Relaxed structures: PtAl4Si

In PtAl4Si, every Si atom was replaced by Ga, Ge, Sn or Pb. Each began in the structure of PtAl4Si, and the atoms and the lattice relaxed within its symmetry.

PtAl4Si (P4/mmm), relaxed in PBEsol (VASP):
{"group": "P4/mmm", "cell": {"a": 4.243, "c": 5.78}, "sites": [["Al", "4i", 0, 0.5, 0.2397], ["Pt", "1a", 0, 0, 0], ["Si", "1d", 0.5, 0.5, 0.5]]}

PtAl4Si (P4/mmm), relaxed in LDA (Quantum ESPRESSO):
{"group": "P4/mmm", "cell": {"a": 4.215, "c": 5.725}, "sites": [["Al", "4i", 0, 0.5, 0.2401], ["Pt", "1a", 0, 0, 0], ["Si", "1d", 0.5, 0.5, 0.5]]}

PtAl4Si (P4/mmm), relaxed in BEEF-vdW (VASP):
{"group": "P4/mmm", "cell": {"a": 4.278, "c": 5.802}, "sites": [["Al", "4i", 0, 0.5, 0.2415], ["Pt", "1a", 0, 0, 0], ["Si", "1d", 0.5, 0.5, 0.5]]}

PtAl4Si (P4/mmm), relaxed in r2SCAN+SOC (our DFT code):
{"group": "P4/mmm", "cell": {"a": 4.24, "c": 5.792}, "sites": [["Al", "4i", 0, 0.5, 0.2387], ["Pt", "1a", 0, 0, 0], ["Si", "1d", 0.5, 0.5, 0.5]]}

PtAl4Si (P4/mmm), relaxed in HSE06 (our DFT code):
{"group": "P4/mmm", "cell": {"a": 4.253, "c": 5.764}, "sites": [["Al", "4i", 0, 0.5, 0.2389], ["Pt", "1a", 0, 0, 0], ["Si", "1d", 0.5, 0.5, 0.5]]}

PtAl4Ga (P4/mmm), relaxed in PBEsol (VASP):
{"group": "P4/mmm", "cell": {"a": 4.203, "c": 5.976}, "sites": [["Al", "4i", 0, 0.5, 0.237], ["Ga", "1d", 0.5, 0.5, 0.5], ["Pt", "1a", 0, 0, 0]]}

PtAl4Ga (P4/mmm), relaxed in BEEF-vdW (VASP):
{"group": "P4/mmm", "cell": {"a": 4.251, "c": 6.03}, "sites": [["Al", "4i", 0, 0.5, 0.2371], ["Ga", "1d", 0.5, 0.5, 0.5], ["Pt", "1a", 0, 0, 0]]}

PtAl4Ga (P4/mmm), relaxed in r2SCAN+SOC (our DFT code):
{"group": "P4/mmm", "cell": {"a": 4.199, "c": 5.992}, "sites": [["Al", "4i", 0, 0.5, 0.2362], ["Ga", "1d", 0.5, 0.5, 0.5], ["Pt", "1a", 0, 0, 0]]}

PtAl4Ga (P4/mmm), relaxed in HSE06 (our DFT code):
{"group": "P4/mmm", "cell": {"a": 4.195, "c": 6.05}, "sites": [["Al", "4i", 0, 0.5, 0.235], ["Ga", "1d", 0.5, 0.5, 0.5], ["Pt", "1a", 0, 0, 0]]}

PtAl4Ge (P4/mmm), relaxed in PBEsol (VASP):
{"group": "P4/mmm", "cell": {"a": 4.271, "c": 5.834}, "sites": [["Al", "4i", 0, 0.5, 0.2349], ["Ge", "1d", 0.5, 0.5, 0.5], ["Pt", "1a", 0, 0, 0]]}

PtAl4Ge (P4/mmm), relaxed in BEEF-vdW (VASP):
{"group": "P4/mmm", "cell": {"a": 4.319, "c": 5.878}, "sites": [["Al", "4i", 0, 0.5, 0.2355], ["Ge", "1d", 0.5, 0.5, 0.5], ["Pt", "1a", 0, 0, 0]]}

PtAl4Ge (P4/mmm), relaxed in r2SCAN+SOC (our DFT code):
{"group": "P4/mmm", "cell": {"a": 4.263, "c": 5.863}, "sites": [["Al", "4i", 0, 0.5, 0.2335], ["Ge", "1d", 0.5, 0.5, 0.5], ["Pt", "1a", 0, 0, 0]]}

PtAl4Ge (P4/mmm), relaxed in HSE06 (our DFT code):
{"group": "P4/mmm", "cell": {"a": 4.27, "c": 5.858}, "sites": [["Al", "4i", 0, 0.5, 0.2333], ["Ge", "1d", 0.5, 0.5, 0.5], ["Pt", "1a", 0, 0, 0]]}

PtAl4Sn (P4/mmm), unstable to distortion according to a learned potential, relaxed in PBEsol (VASP):
{"group": "P4/mmm", "cell": {"a": 4.236, "c": 6.572}, "sites": [["Al", "4i", 0, 0.5, 0.2129], ["Pt", "1a", 0, 0, 0], ["Sn", "1d", 0.5, 0.5, 0.5]]}

PtAl4Sn (P4/mmm), unstable to distortion according to a learned potential, relaxed in BEEF-vdW (VASP):
{"group": "P4/mmm", "cell": {"a": 4.272, "c": 6.698}, "sites": [["Al", "4i", 0, 0.5, 0.2125], ["Pt", "1a", 0, 0, 0], ["Sn", "1d", 0.5, 0.5, 0.5]]}

PtAl4Sn (P4/mmm), unstable to distortion according to a learned potential, relaxed in r2SCAN+SOC (our DFT code):
{"group": "P4/mmm", "cell": {"a": 4.249, "c": 6.543}, "sites": [["Al", "4i", 0, 0.5, 0.2121], ["Pt", "1a", 0, 0, 0], ["Sn", "1d", 0.5, 0.5, 0.5]]}

PtAl4Sn (P4/mmm), unstable to distortion according to a learned potential, relaxed in HSE06 (our DFT code):
{"group": "P4/mmm", "cell": {"a": 4.242, "c": 6.576}, "sites": [["Al", "4i", 0, 0.5, 0.2123], ["Pt", "1a", 0, 0, 0], ["Sn", "1d", 0.5, 0.5, 0.5]]}

PtAl4Pb (P4/mmm), relaxed in PBEsol (VASP):
{"group": "P4/mmm", "cell": {"a": 4.247, "c": 6.747}, "sites": [["Al", "4i", 0, 0.5, 0.207], ["Pb", "1d", 0.5, 0.5, 0.5], ["Pt", "1a", 0, 0, 0]]}

PtAl4Pb (P4/mmm), relaxed in LDA (Quantum ESPRESSO):
{"group": "P4/mmm", "cell": {"a": 4.218, "c": 6.672}, "sites": [["Al", "4i", 0, 0.5, 0.2077], ["Pb", "1d", 0.5, 0.5, 0.5], ["Pt", "1a", 0, 0, 0]]}

PtAl4Pb (P4/mmm), relaxed in BEEF-vdW (VASP):
{"group": "P4/mmm", "cell": {"a": 4.283, "c": 6.958}, "sites": [["Al", "4i", 0, 0.5, 0.2044], ["Pb", "1d", 0.5, 0.5, 0.5], ["Pt", "1a", 0, 0, 0]]}

PtAl4Pb (P4/mmm), relaxed in r2SCAN+SOC (our DFT code):
{"group": "P4/mmm", "cell": {"a": 4.265, "c": 6.665}, "sites": [["Al", "4i", 0, 0.5, 0.2075], ["Pb", "1d", 0.5, 0.5, 0.5], ["Pt", "1a", 0, 0, 0]]}

PtAl4Pb (P4/mmm), relaxed in HSE06 (our DFT code):
{"group": "P4/mmm", "cell": {"a": 4.261, "c": 6.704}, "sites": [["Al", "4i", 0, 0.5, 0.2071], ["Pb", "1d", 0.5, 0.5, 0.5], ["Pt", "1a", 0, 0, 0]]}

PtAl4Ga (P4/mmm), held on the lattice of PtAl4Si, relaxed in r2SCAN (our DFT code):
{"group": "P4/mmm", "cell": {"a": 4.243, "c": 5.793}, "sites": [["Al", "4i", 0, 0.5, 0.2377], ["Ga", "1d", 0.5, 0.5, 0.5], ["Pt", "1a", 0, 0, 0]]}

PtAl4Ga (P4/mmm), held on the lattice of PtAl4Si, relaxed in PBEsol (VASP):
{"group": "P4/mmm", "cell": {"a": 4.243, "c": 5.78}, "sites": [["Al", "4i", 0, 0.5, 0.2385], ["Ga", "1d", 0.5, 0.5, 0.5], ["Pt", "1a", 0, 0, 0]]}

PtAl4Ga (P4/mmm), held on the lattice of PtAl4Si, relaxed in BEEF-vdW (VASP):
{"group": "P4/mmm", "cell": {"a": 4.278, "c": 5.802}, "sites": [["Al", "4i", 0, 0.5, 0.2392], ["Ga", "1d", 0.5, 0.5, 0.5], ["Pt", "1a", 0, 0, 0]]}

PtAl4Ga (P4/mmm), held on the lattice of PtAl4Si, relaxed in r2SCAN+SOC (our DFT code):
{"group": "P4/mmm", "cell": {"a": 4.24, "c": 5.792}, "sites": [["Al", "4i", 0, 0.5, 0.2376], ["Ga", "1d", 0.5, 0.5, 0.5], ["Pt", "1a", 0, 0, 0]]}

PtAl4Ga (P4/mmm), held on the lattice of PtAl4Si, relaxed in HSE06 (our DFT code):
{"group": "P4/mmm", "cell": {"a": 4.253, "c": 5.765}, "sites": [["Al", "4i", 0, 0.5, 0.238], ["Ga", "1d", 0.5, 0.5, 0.5], ["Pt", "1a", 0, 0, 0]]}
